Relaxed structures: R-3m PtCoO2(01-12) on Pnma YF3(010)

3 cells of PtCoO2(01-12) on 2 of YF3(010), with [01-1-1] along [100]; the film is strained by +3.4% and +2.8% in the plane and −2.2% along its normal. The learned potential PET-MAD placed the film on the substrate, for up to three pairs of terminations. DFT then relaxed up to 6 Å on each side of the interface, with the rest of the substrate held and the rest of the film rigid, and the same atoms of each slab alone.

The interface (15 Co, 72 F, 30 O, 15 Pt and 24 Y atoms), relaxed in r2SCAN+rVV10:
156
Lattice="0 6.3697 0 -8.6792 0 0 0 0 44.8" pbc="T T F"
F -4.939 1.006 6.865
F -0.599 1.006 6.865
F -5.91 4.191 6.865
F -1.571 4.191 6.865
F -6.954 0.131 8.089
F -2.614 0.131 8.089
Y -6.168 2.375 8.133
Y -1.828 2.375 8.133
F -8.231 3.318 8.089
F -3.891 3.318 8.089
Y -4.68 5.559 8.132
Y -0.341 5.559 8.132
F -4.889 1.052 9.449
F -0.55 1.052 9.449
F -5.959 4.237 9.451
F -1.619 4.237 9.451
F -7.028 2.14 10.284
F -2.689 2.14 10.284
F -8.159 5.327 10.284
F -3.819 5.327 10.284
Y -8.407 0.836 11.576
Y -4.067 0.836 11.576
F -4.709 3.051 11.585
F -0.369 3.051 11.585
Y -6.786 4.021 11.576
Y -2.446 4.021 11.576
F -6.138 6.234 11.585
F -1.799 6.234 11.585
F -7.02 2.127 12.864
F -2.68 2.127 12.864
F -8.169 5.311 12.864
F -3.829 5.311 12.864
F -4.85 1.058 13.727
F -0.511 1.058 13.727
F -5.999 4.243 13.727
F -1.659 4.243 13.727
F -6.879 0.134 15.004
F -2.539 0.134 15.004
Y -6.238 2.351 15.004
Y -1.898 2.351 15.004
F -8.31 3.319 15.004
F -3.97 3.319 15.004
Y -4.611 5.535 15.004
Y -0.272 5.535 15.004
F -4.85 1.058 16.282
F -0.511 1.058 16.282
F -5.999 4.243 16.282
F -1.659 4.243 16.282
F -7.02 2.127 17.144
F -2.68 2.127 17.144
F -8.169 5.311 17.144
F -3.829 5.311 17.144
Y -8.408 0.834 18.422
Y -4.068 0.834 18.422
F -4.709 3.051 18.422
F -0.369 3.051 18.422
Y -6.781 4.019 18.422
Y -2.441 4.019 18.422
F -6.14 6.236 18.422
F -1.801 6.236 18.422
F -7.02 2.127 19.699
F -2.68 2.127 19.699
F -8.169 5.311 19.699
F -3.829 5.311 19.699
F -4.85 1.058 20.562
F -0.511 1.058 20.562
F -5.999 4.243 20.562
F -1.659 4.243 20.562
F -3.923 3.383 21.738
F -2.535 0.121 21.767
Y -6.259 2.342 21.791
Y -1.904 2.362 21.822
F -8.306 3.334 21.791
F -6.897 0.091 21.858
Y -4.581 5.531 21.859
Y -0.278 5.533 21.867
F -4.851 1.099 23.036
F -5.871 4.117 23.142
F -1.539 4.192 23.178
F -0.687 0.99 23.257
F -7.151 2.108 23.838
F -2.882 2.27 23.818
F -8.18 5.349 24.125
F -3.391 5.542 24.076
F -5.845 5.953 24.766
Y -4.263 0.97 25.18
Y -6.67 3.976 25.286
Y -8.473 0.876 25.356
F -0.173 3.122 25.365
F -4.499 3.228 25.401
Y -2.353 3.923 25.367
F -2.117 1.576 25.905
F -6.455 1.772 26.043
F -1.214 5.587 26.335
F -3.967 5.624 26.513
F -7.329 5.678 26.594
O -2.708 3.841 27.798
O -5.688 3.896 27.821
O -8.516 3.853 27.948
Co -4.182 5.037 28.3
Co -1.274 5.024 28.315
Pt -8.547 1.929 28.448
Pt -2.745 1.914 28.42
Pt -5.615 1.961 28.434
Co -7.115 5.04 28.38
O -8.552 6.265 28.817
O -5.624 6.277 28.787
O -2.738 6.253 28.784
O -4.199 4.602 30.126
O -1.306 4.61 30.143
O -7.079 4.612 30.182
Pt -4.195 2.614 30.636
Co -8.539 5.8 30.628
Co -5.634 5.8 30.612
Co -2.749 5.794 30.604
Pt -7.091 2.626 30.688
Pt -1.301 2.627 30.677
O -7.088 0.617 31.106
O -4.19 0.615 31.096
O -1.306 0.618 31.106
O -5.64 5.32 32.448
O -2.751 5.319 32.444
O -8.536 5.32 32.456
Co -7.09 0.141 32.92
Co -4.196 0.141 32.92
Co -1.303 0.141 32.92
Pt -8.534 3.325 32.919
Pt -5.641 3.325 32.919
Pt -2.748 3.325 32.919
O -8.534 1.317 33.388
O -5.641 1.317 33.388
O -2.748 1.317 33.388
O -7.088 6.032 34.736
O -4.195 6.032 34.736
O -1.302 6.032 34.736
Co -8.535 0.839 35.219
Co -5.642 0.839 35.219
Co -2.749 0.839 35.219
Pt -7.089 4.03 35.163
Pt -4.196 4.03 35.163
Pt -1.302 4.03 35.163
O -7.088 2.022 35.648
O -4.194 2.022 35.648
O -1.302 2.022 35.648
O -8.531 0.397 37.088
O -5.638 0.397 37.088
O -2.745 0.397 37.088
Pt -8.533 4.721 37.402
Pt -5.64 4.721 37.402
Pt -2.747 4.721 37.402
Co -7.085 1.683 37.45
Co -4.192 1.683 37.45
Co -1.299 1.683 37.45
O -8.533 2.796 37.882
O -5.639 2.796 37.882
O -2.746 2.796 37.882

The strained slab of R-3m PtCoO2(01-12) alone (15 Co, 30 O and 15 Pt atoms), relaxed in r2SCAN+rVV10:
60
Lattice="0 6.3697 0 -8.6792 0 0 0 0 23.04" pbc="T T F"
O -8.562 3.937 6.529
O -5.669 3.937 6.529
O -2.776 3.937 6.529
Pt -8.562 2.012 7.026
Pt -5.669 2.012 7.026
Pt -2.776 2.012 7.026
Co -7.115 5.04 6.98
Co -4.222 5.04 6.98
Co -1.329 5.04 6.98
O -8.562 6.323 7.363
O -5.668 6.323 7.363
O -2.775 6.323 7.363
O -7.116 4.698 8.788
O -4.223 4.698 8.788
O -1.329 4.698 8.788
Co -8.562 5.892 9.213
Co -5.669 5.892 9.213
Co -2.776 5.892 9.213
Pt -7.116 2.71 9.27
Pt -4.223 2.71 9.27
Pt -1.329 2.71 9.27
O -7.116 0.712 9.698
O -4.223 0.712 9.698
O -1.33 0.712 9.698
O -8.563 5.417 11.054
O -5.67 5.417 11.054
O -2.777 5.417 11.054
Co -7.117 0.237 11.521
Co -4.224 0.237 11.521
Co -1.331 0.237 11.521
Pt -8.562 3.421 11.52
Pt -5.668 3.421 11.52
Pt -2.775 3.421 11.52
O -8.562 1.413 11.989
O -5.668 1.413 11.989
O -2.776 1.413 11.989
O -7.116 6.128 13.337
O -4.223 6.128 13.337
O -1.33 6.128 13.337
Co -8.562 0.936 13.82
Co -5.669 0.936 13.82
Co -2.776 0.936 13.82
Pt -7.116 4.126 13.764
Pt -4.223 4.126 13.764
Pt -1.33 4.126 13.764
O -7.115 2.118 14.249
O -4.222 2.118 14.249
O -1.329 2.118 14.249
O -8.559 0.493 15.689
O -5.666 0.493 15.689
O -2.773 0.493 15.689
Pt -8.56 4.817 16.003
Pt -5.667 4.817 16.003
Pt -2.774 4.817 16.003
Co -7.113 1.779 16.051
Co -4.22 1.779 16.051
Co -1.326 1.779 16.051
O -8.56 2.892 16.483
O -5.667 2.892 16.483
O -2.774 2.892 16.483
